Relaxed structures from a DFT study of Au on Zn's site in Zn2SnO4 (P4122)

They can include metastable forms and reference structures, such as a clean host or a free molecule. Learned potentials proposed many of the starting structures, and made any amorphous part.

A periodic cell (AuO64Sn16Zn31, charge +1), relaxed in r2SCAN:
112
Lattice="6.133 6.133 -8.6148 6.133 -6.133 -8.6148 -6.133 6.133 -8.6148" pbc="T T T"
O 6.06 4.609 -23.665
Zn 4.681 6.141 -23.651
O 4.555 3.225 -21.634
Zn 6.133 4.777 -21.555
O 4.561 6.093 -21.592
O 7.703 3.215 -21.474
Sn 3.072 4.706 -21.54
O 2.937 4.544 -19.461
O 6.177 4.591 -19.464
O 6.194 1.567 -19.353
Sn 7.537 3.088 -19.409
O 2.947 1.577 -19.299
O 9.052 1.612 -19.291
O 2.928 7.674 -19.297
Zn 4.592 4.569 -18.304
O 7.746 0.063 -17.286
O 1.542 2.84 -17.295
O 7.589 2.943 -17.331
O 1.572 6.156 -17.284
O 1.568 9.001 -17.311
O 4.693 0.03 -17.168
O 10.722 0.164 -17.211
Sn 3.157 1.34 -17.241
Zn 6.156 1.388 -17.235
Sn 9.128 1.53 -17.222
O 4.576 6.174 -17.171
Zn 0.01 7.509 -17.228
Sn 3.074 7.539 -17.226
O 4.516 2.921 -17.149
Zn 1.547 4.606 -16.104
Zn 1.581 10.632 -16.129
O -0.09 1.59 -15.196
O 3.205 1.552 -15.174
O 9.326 1.572 -15.152
O 3.214 7.687 -15.153
Zn 4.798 -0.022 -15.064
O 6.073 1.565 -15.123
Sn 4.693 3.059 -15.08
Zn 4.763 6.123 -15.073
Zn -1.399 6.168 -15.076
O -0.061 7.715 -15.132
Sn -1.429 9.219 -15.085
O 3.231 -1.598 -14.984
O 9.344 -1.545 -15.001
O 3.193 4.541 -14.994
O -0.09 4.567 -15.036
O 6.064 4.561 -15.016
Zn 1.599 1.569 -13.995
Zn 7.666 1.554 -13.969
Zn 1.56 7.691 -14.006
O 4.562 -2.941 -12.988
O 4.571 -0.067 -12.967
O -1.58 3.202 -13.032
O 4.546 3.2 -13.011
O -1.57 6.079 -12.983
O 4.57 6.067 -12.96
Sn 3.063 -1.432 -12.935
Zn 6.125 -1.393 -12.911
O 7.692 -0.077 -12.857
O 1.562 -0.046 -12.902
O 1.567 3.207 -12.852
Sn -3.073 4.706 -12.906
Sn 3.066 4.693 -12.925
Zn 6.137 4.747 -12.918
Zn -0.005 4.766 -12.924
O 1.573 6.073 -12.877
O 7.72 -2.943 -12.84
O 7.703 3.203 -12.831
Zn -1.537 7.702 -11.876
Zn 4.515 7.684 -11.862
Zn -1.563 1.575 -11.835
Zn 4.574 1.559 -11.844
O 2.896 -1.548 -10.877
O -3.157 4.487 -10.865
O 2.933 4.57 -10.855
Sn 7.625 -3.074 -10.801
O 6.205 -1.619 -10.802
Zn 1.376 0.019 -10.781
Zn 7.5 -0.016 -10.761
Sn 7.578 3.036 -10.765
Sn 1.432 3.074 -10.774
O 0.065 4.573 -10.834
O 6.211 4.555 -10.812
Zn 1.377 6.14 -10.773
O 6.199 -4.604 -10.668
O 6.191 1.548 -10.718
O 0.058 1.575 -10.72
O 2.926 1.594 -10.691
Zn 4.543 -1.471 -9.733
Zn -1.538 4.542 -9.674
Zn 4.585 4.561 -9.726
O 1.574 0.079 -8.68
O 1.567 2.944 -8.705
O -4.271 5.958 -8.748
Au 6.135 -4.641 -8.627
O 4.566 0.109 -8.566
Zn -0.001 1.374 -8.616
Sn 3.06 1.471 -8.618
O 4.229 -2.959 -8.48
O -1.574 2.902 -8.519
O 4.546 2.972 -8.531
Zn 1.534 -1.532 -7.558
Zn 1.551 4.578 -7.54
Sn 4.605 -2.996 -6.472
O -0.05 1.548 -6.507
O 3.204 1.605 -6.546
Sn -1.423 3.045 -6.452
O -0.041 4.541 -6.386
O 3.141 -1.512 -6.342
Zn 1.565 1.534 -5.387
O 1.561 -0.047 -4.199
Zn 1.457 -0.073 -2.114

A periodic cell (AuO64Sn16Zn31, charge +1, atomic moments summing to 1.9 μB), relaxed in r2SCAN:
112
Lattice="6.133 6.133 -8.6148 6.133 -6.133 -8.6148 -6.133 6.133 -8.6148" pbc="T T T"
Zn 4.706 6.121 -23.653
O 6.064 4.584 -23.647
O 4.56 3.214 -21.63
O 4.562 6.081 -21.579
O 7.712 3.205 -21.457
Zn 6.133 4.764 -21.538
Zn 4.571 7.693 -20.441
O 2.942 4.562 -19.475
Sn 7.563 3.068 -19.391
O 6.194 4.57 -19.443
O 2.941 1.576 -19.308
O 6.195 1.565 -19.329
O 9.064 1.578 -19.287
O 2.921 7.712 -19.297
Zn 4.585 4.584 -18.308
O 7.678 0.042 -17.282
O 7.689 2.932 -17.316
O 1.637 2.956 -17.331
O 1.566 6.193 -17.287
O 1.576 9.057 -17.315
O 4.584 0.043 -17.18
O 10.624 0.023 -17.164
Sn 3.13 1.438 -17.247
Zn 6.132 1.375 -17.231
Sn 9.132 1.438 -17.216
O 4.563 6.19 -17.176
Sn 3.069 7.567 -17.229
O 4.574 2.932 -17.147
Zn 7.677 4.585 -16.156
Zn 1.559 4.617 -16.125
Zn 1.562 10.665 -16.126
O 3.2 1.578 -15.176
O 9.325 1.574 -15.155
O 3.206 7.711 -15.161
Zn 4.762 -0.004 -15.069
O 6.069 1.566 -15.133
Sn 4.699 3.07 -15.071
Zn -1.38 6.141 -15.078
Zn 4.753 6.136 -15.08
O -0.058 7.701 -15.134
Sn -1.433 9.199 -15.082
O 3.208 -1.575 -14.994
O 6.072 -1.567 -15.016
O 9.337 -1.572 -14.997
O -0.091 1.564 -15.037
Sn -1.482 3.084 -15.035
O -0.076 4.55 -15.03
O 3.202 4.553 -14.993
O 6.069 4.57 -15.019
Zn 1.601 1.563 -13.964
Zn 7.665 1.564 -13.979
Zn 1.56 7.692 -14.005
O 4.558 -2.923 -13.009
O 4.563 -0.058 -12.972
O -1.591 3.21 -12.988
O 4.553 3.205 -13.005
O -1.568 6.074 -12.983
O 4.561 6.07 -12.978
O 7.721 -2.922 -12.859
Sn 3.068 -1.438 -12.926
Zn 6.131 -1.368 -12.924
Sn 9.203 -1.428 -12.93
O 1.57 -0.062 -12.87
O 7.699 -0.059 -12.864
Sn 3.064 4.695 -12.924
Zn 0 4.765 -12.922
Zn 6.131 4.763 -12.924
O 1.568 6.075 -12.875
O 1.573 3.21 -12.837
O 7.704 3.214 -12.834
Zn -1.533 7.697 -11.87
Zn 4.531 7.695 -11.885
Zn 4.572 1.559 -11.841
O 2.929 -1.579 -10.855
O -3.207 4.561 -10.85
O 2.923 4.558 -10.855
Sn 7.613 -3.051 -10.812
O 6.206 -1.585 -10.817
Zn 1.378 0.002 -10.768
Zn 7.51 0.007 -10.769
Sn 1.431 3.064 -10.766
Sn 7.563 3.068 -10.768
O 0.058 4.565 -10.831
O 6.201 4.585 -10.816
Zn 1.368 6.129 -10.778
O 0.059 1.564 -10.713
O 2.926 1.577 -10.686
O 6.19 1.567 -10.713
Zn 4.572 -1.518 -9.721
Zn 4.569 4.532 -9.723
Zn -1.551 4.557 -9.698
O 1.569 0.058 -8.671
O 1.575 2.925 -8.7
O -4.493 6.156 -8.684
Au 6.133 -4.683 -8.616
O 4.563 0.06 -8.561
Zn -0.001 1.37 -8.615
Sn 3.064 1.438 -8.617
Zn 6.132 1.374 -8.615
O 4.493 -3.179 -8.516
O -1.578 2.925 -8.533
O 4.557 2.926 -8.534
Zn 1.547 4.556 -7.534
O -0.061 1.565 -6.518
O 3.209 1.578 -6.549
Sn -1.433 3.065 -6.465
O 3.187 -1.571 -6.373
Zn 1.56 1.561 -5.405
Sn 3.061 -1.428 -4.303
O 1.569 -0.052 -4.268
Zn 1.425 -0.011 -2.194
O 0.089 1.563 -2.195

A periodic cell (AuO64Sn16Zn31, charge +3), relaxed in r2SCAN:
112
Lattice="6.133 6.133 -8.6148 6.133 -6.133 -8.6148 -6.133 6.133 -8.6148" pbc="T T T"
O 6.043 4.595 -23.645
Zn 4.677 6.1 -23.614
O 4.551 3.212 -21.623
O 4.565 6.085 -21.582
Zn 6.132 4.75 -21.53
O 7.709 3.203 -21.449
Zn 4.571 7.679 -20.416
O 2.942 4.548 -19.46
Sn 7.558 3.074 -19.383
O 6.197 4.575 -19.443
O 2.907 1.565 -19.291
O 6.188 1.564 -19.301
O 9.061 1.575 -19.27
O 2.917 7.709 -19.294
Zn 4.604 4.616 -18.303
O 1.488 0.135 -17.264
O 1.497 2.871 -17.301
O 7.728 2.947 -17.304
O 1.562 6.192 -17.291
O 1.576 9.074 -17.317
O 4.558 0.021 -17.188
O 10.777 0.139 -17.2
Sn 3.147 1.436 -17.246
Zn 6.132 1.356 -17.23
Sn 9.114 1.437 -17.216
Au 0.004 1.506 -17.23
O 4.535 2.946 -17.158
O 4.56 6.199 -17.168
Sn 3.068 7.571 -17.225
Zn 1.549 4.687 -16.071
Zn 1.538 10.624 -16.089
O -0.052 1.541 -15.205
O 3.205 1.575 -15.192
O 6.075 1.565 -15.16
O 9.357 1.565 -15.172
O 3.201 7.713 -15.156
Zn 4.765 -0.009 -15.06
Sn 4.705 3.076 -15.077
Zn 4.754 6.146 -15.079
Zn -1.384 6.153 -15.075
O -0.056 7.704 -15.136
Sn -1.438 9.194 -15.077
O 3.196 -1.569 -15.001
O 6.068 -1.567 -15.013
O 9.342 -1.556 -15.006
Sn -1.492 3.089 -15.012
O -0.088 4.537 -15.026
O 3.197 4.551 -14.993
O 6.066 4.576 -15.019
Zn 7.66 1.559 -13.977
Zn 1.559 7.693 -14.004
Zn 1.668 1.559 -13.938
O 4.558 -2.927 -13.001
O 4.56 -0.059 -12.974
O -1.585 3.19 -12.987
O 4.554 3.202 -13.012
O -1.571 6.067 -12.983
O 4.572 6.07 -12.966
O 7.716 -2.944 -12.86
Sn 3.064 -1.438 -12.928
Zn 6.129 -1.365 -12.934
Sn 9.203 -1.43 -12.929
O 1.561 -0.063 -12.881
O 7.702 -0.065 -12.865
Sn 3.069 4.695 -12.922
Zn 6.132 4.749 -12.932
Zn 0.002 4.768 -12.914
O 1.571 6.074 -12.874
O 1.573 3.206 -12.846
O 7.713 3.211 -12.84
Zn -1.529 7.692 -11.872
Zn 4.465 7.692 -11.909
Zn 4.573 1.559 -11.842
O 2.932 -1.583 -10.855
Sn 7.623 -3.044 -10.836
O 6.217 -1.598 -10.822
Zn 1.376 0.012 -10.768
Zn 7.513 0.018 -10.772
Sn 1.432 3.062 -10.767
Sn 7.568 3.061 -10.772
O -3.211 4.576 -10.843
O 0.062 4.565 -10.834
O 2.934 4.564 -10.847
O 6.22 4.594 -10.817
Zn 1.366 6.124 -10.787
O 0.059 1.566 -10.712
O 2.93 1.58 -10.69
O 6.188 1.57 -10.71
O 6.184 -4.594 -10.641
Zn 4.58 -1.447 -9.776
Zn 4.593 4.492 -9.76
Zn -1.541 4.52 -9.704
O 1.57 0.066 -8.679
O 1.578 2.921 -8.704
O 1.572 6.155 -8.66
O 4.567 0.058 -8.557
Zn -0.001 1.375 -8.616
Sn 3.063 1.439 -8.621
Zn 6.131 1.386 -8.615
O 4.634 -3.265 -8.547
O -1.58 2.921 -8.529
O 4.555 2.942 -8.532
Zn 1.526 -1.517 -7.545
Zn 1.538 4.521 -7.529
O 3.213 1.577 -6.553
O -0.062 1.567 -6.52
Sn -1.435 3.063 -6.464
O 3.188 -1.585 -6.389
Zn 1.56 1.546 -5.431
Sn 3.059 -1.43 -4.305
O 1.565 -0.048 -4.266
Zn 1.456 -0.034 -2.234

A periodic cell (AuO64Sn16Zn31, charge -1), relaxed in r2SCAN:
112
Lattice="6.133 6.133 -8.6148 6.133 -6.133 -8.6148 -6.133 6.133 -8.6148" pbc="T T T"
Zn 4.71 6.171 -23.578
O 6.071 4.528 -23.532
O 4.529 3.194 -21.593
O 7.719 3.214 -21.454
Sn 3.042 4.677 -21.488
Zn 6.124 4.779 -21.503
O 4.533 6.054 -21.513
O 6.182 1.588 -19.353
Sn 7.551 3.082 -19.396
O 2.898 4.56 -19.432
O 6.187 4.593 -19.432
O 2.924 1.59 -19.31
O 9.044 1.606 -19.307
O 2.945 7.724 -19.307
Zn 4.559 4.602 -18.306
O 7.644 0.126 -17.287
O 1.657 2.981 -17.312
O 7.671 2.973 -17.326
O 1.572 6.223 -17.283
O 1.567 9.056 -17.335
O 4.615 0.126 -17.174
Zn 6.13 1.434 -17.231
Sn 3.09 1.513 -17.238
Sn 9.171 1.507 -17.227
O 4.571 6.226 -17.178
Sn 3.071 7.597 -17.24
O 4.593 2.973 -17.135
Zn 1.58 4.588 -16.177
Zn 1.565 10.593 -16.061
O 3.221 1.606 -15.156
O 9.34 1.593 -15.153
O 3.193 7.744 -15.169
Zn 4.758 0.024 -15.09
O 6.079 1.59 -15.108
Sn -1.37 3.059 -15.125
Sn 4.711 3.088 -15.066
Zn -1.372 6.129 -15.093
Zn 4.744 6.157 -15.083
O -0.07 7.709 -15.127
O 3.216 -1.564 -14.97
O 6.079 -1.543 -15.03
O -0.03 4.588 -15.04
O 3.217 4.578 -15.004
O 6.077 4.595 -15.031
Sn -1.459 9.202 -15.045
O 9.323 -1.577 -14.941
O -0.104 1.545 -14.864
Zn 7.705 1.548 -13.998
Zn 1.592 1.574 -13.974
Zn 1.546 7.701 -13.998
O 4.551 -2.903 -13.018
O 4.569 -0.044 -12.976
O -1.555 3.23 -13.024
O 4.545 3.213 -13.008
Zn 6.14 4.779 -12.96
O -1.563 6.079 -12.997
O 4.547 6.083 -13.004
Sn 3.075 -1.424 -12.906
Zn 6.134 -1.369 -12.92
O 7.693 -0.053 -12.852
O 7.733 3.193 -12.87
Sn 3.059 4.711 -12.942
Zn -0.003 4.764 -12.926
O 1.562 6.087 -12.871
O 7.688 -2.902 -12.821
O 1.585 -0.05 -12.844
O 1.581 3.23 -12.83
Zn -1.543 1.596 -11.872
Zn -1.574 7.68 -11.851
Zn 4.54 7.706 -11.874
Zn 4.585 1.569 -11.848
O 6.194 4.527 -10.931
O -3.191 4.559 -10.907
O 2.914 4.568 -10.878
O 2.912 -1.557 -10.844
O 6.162 -1.546 -10.807
Zn 1.386 0.024 -10.764
Zn 7.502 -0.004 -10.756
Sn 1.425 3.093 -10.765
Sn 7.593 3.069 -10.804
O 0.051 4.591 -10.817
Zn 1.374 6.158 -10.756
Sn 7.501 -3.078 -10.719
O 0.063 1.588 -10.711
O 2.936 1.612 -10.679
O 6.202 1.577 -10.72
Zn 4.566 4.461 -9.788
Zn 4.551 -1.546 -9.672
Zn -1.586 4.647 -9.686
O 1.559 0.093 -8.669
O 1.586 2.97 -8.696
O -4.163 5.989 -8.705
Au 6.132 -5.951 -8.617
O 4.558 0.089 -8.566
Zn -0.001 1.421 -8.616
Zn 6.131 1.396 -8.616
Sn 3.06 1.462 -8.608
O 4.472 -3.151 -8.534
O 4.563 2.923 -8.514
O -1.587 2.97 -8.535
O 4.161 5.989 -8.526
Zn 1.571 -1.53 -7.541
Zn 1.584 4.649 -7.545
O -0.064 1.588 -6.521
O 3.186 1.591 -6.54
Sn -1.429 3.091 -6.467
O 3.232 -1.572 -6.416
Zn 1.541 1.597 -5.359
Sn 3.088 -1.459 -4.36
O 1.599 -0.08 -4.336
O 0.102 1.544 -2.368
Zn 1.423 0.038 -2.271

A periodic cell (AuO64Sn16Zn31, atomic moments summing to 1 μB), relaxed in r2SCAN:
112
Lattice="6.133 6.133 -8.6148 6.133 -6.133 -8.6148 -6.133 6.133 -8.6148" pbc="T T T"
O 6.064 4.589 -23.656
Zn 4.698 6.138 -23.672
O 4.556 3.219 -21.636
Zn 6.13 4.777 -21.551
O 4.553 6.08 -21.584
O 7.704 3.212 -21.47
O 2.932 4.556 -19.472
O 6.179 4.582 -19.458
O 6.192 1.57 -19.363
Sn 7.548 3.08 -19.402
O 2.951 1.58 -19.313
O 9.053 1.6 -19.302
O 2.923 7.688 -19.3
Zn 4.579 4.568 -18.311
O 7.695 0.07 -17.292
O 1.653 2.931 -17.324
O 7.606 2.937 -17.331
O 1.568 6.174 -17.284
O 1.565 9.012 -17.317
O 10.588 0.034 -17.166
O 4.668 0.054 -17.171
Au 0.003 1.419 -17.222
Sn 3.132 1.384 -17.247
Zn 6.144 1.406 -17.234
Sn 9.14 1.492 -17.226
O 4.569 6.181 -17.177
Zn 0.003 7.507 -17.228
Sn 3.07 7.551 -17.23
O 4.555 2.928 -17.148
Zn 7.68 4.581 -16.162
Zn 1.557 4.58 -16.139
Zn 1.569 10.649 -16.14
O 3.202 1.562 -15.173
O 9.315 1.575 -15.15
O 3.207 7.7 -15.161
Zn 4.783 -0.011 -15.075
O 6.067 1.569 -15.111
Sn -1.498 3.109 -15.082
Sn 4.69 3.06 -15.079
Zn 4.755 6.125 -15.077
Zn -1.398 6.154 -15.077
O -0.064 7.708 -15.129
Sn -1.437 9.209 -15.087
O 3.221 -1.589 -14.989
O 9.331 -1.569 -14.991
O -0.111 1.585 -15.031
O 3.199 4.55 -14.993
O -0.079 4.57 -15.04
O 6.063 4.564 -15.018
Zn 1.585 1.57 -13.989
Zn 7.671 1.558 -13.979
Zn 1.556 7.691 -14.005
O 4.554 -2.928 -13.007
O 4.567 -0.064 -12.971
O -1.588 3.213 -13.017
O 4.544 3.202 -13.008
O -1.57 6.077 -12.984
O 4.558 6.068 -12.976
Sn 3.063 -1.434 -12.934
Zn 6.128 -1.388 -12.918
Sn 9.196 -1.433 -12.924
O 1.567 -0.053 -12.885
O 7.691 -0.068 -12.863
Sn 3.06 4.695 -12.928
Zn -0.009 4.758 -12.93
Zn 6.13 4.758 -12.919
O 1.564 6.072 -12.878
O 7.716 -2.93 -12.847
O 1.569 3.211 -12.84
O 7.694 3.205 -12.835
Zn -1.547 7.699 -11.875
Zn 4.537 7.693 -11.871
Zn -1.566 1.575 -11.848
Zn 4.572 1.558 -11.845
O 2.902 -1.554 -10.874
O -3.174 4.499 -10.875
O 2.918 4.561 -10.86
Sn 7.6 -3.075 -10.789
O 6.195 -1.594 -10.812
Zn 1.373 0.009 -10.777
Zn 7.503 -0.013 -10.765
Sn 1.426 3.068 -10.769
Sn 7.568 3.051 -10.77
O 0.056 4.567 -10.833
O 6.192 4.558 -10.817
Zn 1.365 6.138 -10.771
O 0.053 1.569 -10.72
O 2.922 1.587 -10.689
O 6.19 1.553 -10.72
Zn 4.549 -1.496 -9.723
Zn -1.56 4.576 -9.685
Zn 4.564 4.56 -9.713
O -4.257 5.96 -8.765
O 1.567 0.069 -8.675
O 1.564 2.94 -8.702
O 4.56 0.097 -8.566
Zn -0.004 1.373 -8.617
Sn 3.055 1.46 -8.617
O 4.245 -2.984 -8.48
O -1.579 2.918 -8.53
O 4.548 2.943 -8.534
Zn 1.555 4.592 -7.546
O -0.059 1.555 -6.513
O 3.197 1.594 -6.548
Sn -1.429 3.056 -6.461
O -0.049 4.551 -6.399
O 3.16 -1.528 -6.349
Zn 1.559 1.545 -5.383
Sn 3.059 -1.43 -4.301
O 1.563 -0.057 -4.232
O 0.083 1.547 -2.194
Zn 1.416 -0.038 -2.133

A periodic cell (AuO64Sn16Zn31, charge +2, atomic moments summing to 0.9 μB), relaxed in r2SCAN:
112
Lattice="6.133 6.133 -8.6148 6.133 -6.133 -8.6148 -6.133 6.133 -8.6148" pbc="T T T"
O 6.058 4.6 -23.654
Zn 4.684 6.118 -23.638
O 4.556 3.219 -21.629
O 4.564 6.089 -21.589
O 7.706 3.208 -21.46
Sn 3.072 4.704 -21.543
Zn 6.135 4.766 -21.54
O 2.939 4.546 -19.461
O 6.187 4.581 -19.45
Sn 7.551 3.08 -19.396
O 2.929 1.571 -19.297
O 6.192 1.566 -19.322
O 9.055 1.59 -19.282
O 2.922 7.695 -19.296
Zn 4.595 4.591 -18.302
O 7.723 0.044 -17.281
O 1.525 2.855 -17.302
O 7.664 2.944 -17.316
O 1.567 6.174 -17.287
O 1.576 9.04 -17.315
O 4.613 0.024 -17.179
O 10.742 0.142 -17.207
Sn 3.152 1.4 -17.245
Zn 6.143 1.369 -17.23
Sn 9.125 1.482 -17.219
O 4.535 2.933 -17.151
O 4.568 6.186 -17.17
Zn 0.004 7.511 -17.228
Sn 3.071 7.554 -17.225
Zn 1.541 4.638 -16.095
Zn 1.563 10.634 -16.115
O -0.074 1.565 -15.2
O 3.206 1.566 -15.185
O 9.339 1.567 -15.16
O 3.209 7.701 -15.155
Zn 4.779 -0.014 -15.06
O 6.074 1.565 -15.142
Sn -1.512 3.112 -15.05
Sn 4.699 3.067 -15.074
Zn 4.757 6.135 -15.076
Zn -1.395 6.162 -15.073
O -0.057 7.707 -15.134
Sn -1.43 9.207 -15.082
O 3.214 -1.583 -14.992
O 6.08 -1.576 -15.009
O 9.344 -1.551 -15.004
O 3.192 4.545 -14.996
O -0.092 4.553 -15.029
O 6.063 4.569 -15.015
Zn 1.625 1.561 -13.976
Zn 7.663 1.557 -13.972
Zn 1.56 7.692 -14.006
O 4.561 -2.934 -12.994
O 4.565 -0.061 -12.97
O -1.584 3.196 -13.009
O 4.552 3.203 -13.009
O -1.571 6.073 -12.981
O 4.569 6.068 -12.965
O 7.717 -2.94 -12.85
Sn 3.063 -1.435 -12.928
Zn 6.127 -1.374 -12.922
O 1.563 -0.053 -12.891
O 7.699 -0.069 -12.86
O 1.569 3.203 -12.852
Sn 3.065 4.694 -12.925
Zn -0.001 4.767 -12.92
Zn 6.134 4.752 -12.922
O 1.57 6.073 -12.877
O 7.709 3.209 -12.834
Zn -1.529 7.698 -11.874
Zn 4.494 7.685 -11.883
Zn -1.561 1.561 -11.82
Zn 4.573 1.559 -11.842
O 2.917 -1.566 -10.861
O 2.931 4.564 -10.854
Sn 7.62 -3.058 -10.819
O 6.206 -1.607 -10.81
Zn 1.378 0.013 -10.774
Zn 7.502 0 -10.766
Sn 1.432 3.066 -10.773
Sn 7.571 3.053 -10.769
O -3.188 4.543 -10.847
O 0.064 4.567 -10.836
O 6.215 4.578 -10.813
Zn 1.371 6.13 -10.781
O 6.193 -4.599 -10.663
O 0.059 1.569 -10.716
O 2.928 1.585 -10.69
O 6.19 1.56 -10.712
Zn 4.559 -1.475 -9.735
Zn -1.533 4.529 -9.69
Zn 4.584 4.529 -9.743
O 1.571 0.073 -8.679
O 1.572 2.933 -8.705
O -4.468 6.122 -8.682
Au 6.136 -4.642 -8.627
O 4.564 0.082 -8.558
Zn -0.001 1.375 -8.616
Sn 3.062 1.455 -8.619
O 4.446 -3.117 -8.518
O -1.577 2.911 -8.524
O 4.553 2.954 -8.533
Zn 1.522 -1.522 -7.551
Zn 1.546 4.552 -7.535
O -0.056 1.558 -6.515
O 3.209 1.593 -6.549
Sn -1.427 3.056 -6.456
O 3.162 -1.553 -6.37
Zn 1.563 1.546 -5.412
Sn 3.06 -1.429 -4.299
O 1.565 -0.045 -4.237
Zn 1.458 -0.049 -2.177

A periodic cell (AuO64Sn16Zn31, charge +1, atomic moments summing to 1.8 μB), relaxed in r2SCAN:
112
Lattice="6.133 6.133 -8.6148 6.133 -6.133 -8.6148 -6.133 6.133 -8.6148" pbc="T T T"
Zn 4.672 6.091 -23.7
O 6.069 4.575 -23.629
O 4.557 3.202 -21.625
O 4.575 6.066 -21.595
Sn 3.063 4.694 -21.527
Zn 6.101 4.678 -21.527
O 7.716 3.19 -21.444
O 2.932 4.552 -19.459
Sn 7.566 3.057 -19.375
O 6.196 4.566 -19.435
O 2.929 1.578 -19.32
O 6.184 1.573 -19.32
O 9.066 1.583 -19.295
O 2.927 7.71 -19.301
Zn 4.574 4.578 -18.303
O 1.569 0.068 -17.27
O 7.7 0.061 -17.276
Sn 3.086 1.42 -17.277
O 1.586 2.904 -17.297
O 7.707 2.932 -17.309
O 1.571 6.187 -17.282
O 1.58 9.057 -17.314
O 4.574 0.05 -17.182
O 10.691 0.059 -17.174
Zn 6.135 1.369 -17.231
Sn 9.191 1.437 -17.234
O 4.572 6.192 -17.18
Zn 0.003 7.503 -17.231
Sn 3.068 7.566 -17.232
O 4.553 2.926 -17.136
Zn 1.56 4.575 -16.147
Zn 1.56 10.704 -16.148
O -0.16 1.528 -15.202
O 3.318 1.495 -15.181
O 9.329 1.58 -15.158
O 3.215 7.706 -15.163
Zn 4.789 -0.019 -15.077
O 6.083 1.572 -15.128
Sn -1.496 3.113 -15.088
Sn 4.732 3.095 -15.072
Zn -1.377 6.148 -15.079
Zn 4.761 6.146 -15.083
O -0.055 7.701 -15.135
Sn -1.432 9.194 -15.084
O 3.209 -1.591 -14.979
O 6.078 -1.566 -15.018
O 9.338 -1.576 -14.987
O 3.205 4.538 -14.985
O -0.071 4.555 -15.031
O 6.086 4.59 -15.02
Au 1.531 1.52 -14.025
Zn 7.688 1.563 -13.984
Zn 1.565 7.697 -14.013
O 4.591 -2.956 -13.012
O 4.551 -0.077 -12.966
O -1.589 3.2 -13.023
O 4.537 3.206 -13.009
O -1.567 6.076 -12.982
O 4.587 6.087 -12.983
Sn 3.112 -1.514 -12.911
Zn 6.145 -1.375 -12.918
O 7.705 -0.056 -12.864
Sn -3.07 4.706 -12.912
Sn 3.078 4.745 -12.909
Zn -0.002 4.796 -12.916
Zn 6.14 4.765 -12.918
O 1.577 6.118 -12.858
O 7.713 -2.925 -12.836
O 1.555 -0.171 -12.808
O 7.705 3.213 -12.838
O 1.529 3.37 -12.784
Zn -1.551 7.688 -11.851
Zn -1.557 1.558 -11.845
Zn 4.572 1.556 -11.843
Zn 4.578 7.684 -11.838
Sn 7.571 -3.064 -10.768
O 2.928 -1.581 -10.848
O 6.194 -1.568 -10.817
Zn 7.51 0.003 -10.764
Sn 7.564 3.065 -10.767
O -3.21 4.559 -10.848
O 0.048 4.593 -10.797
O 2.938 4.58 -10.836
O 6.194 4.57 -10.823
Zn 1.373 6.144 -10.767
O 6.2 -4.569 -10.715
Zn 1.381 -0.009 -10.727
O 0.076 1.572 -10.732
O 2.909 1.587 -10.698
O 6.19 1.564 -10.715
Sn 1.427 3.103 -10.739
Zn 4.578 -1.551 -9.691
Zn -1.567 4.564 -9.693
Zn 4.581 4.571 -9.696
Zn 6.113 -4.762 -8.673
O 1.57 0.07 -8.676
O 1.579 2.933 -8.688
O 4.561 0.062 -8.564
Zn -0.002 1.384 -8.621
Sn 3.071 1.448 -8.619
O 4.55 -3.204 -8.53
O -1.572 2.922 -8.537
O 4.56 2.932 -8.535
Zn 1.553 -1.543 -7.549
Zn 1.559 4.578 -7.535
O 3.209 1.583 -6.551
O -0.045 1.568 -6.525
Sn -1.42 3.058 -6.474
O 3.181 -1.546 -6.376
Zn 1.564 1.559 -5.388
O 1.572 -0.05 -4.25
Zn 1.384 -0.009 -2.157
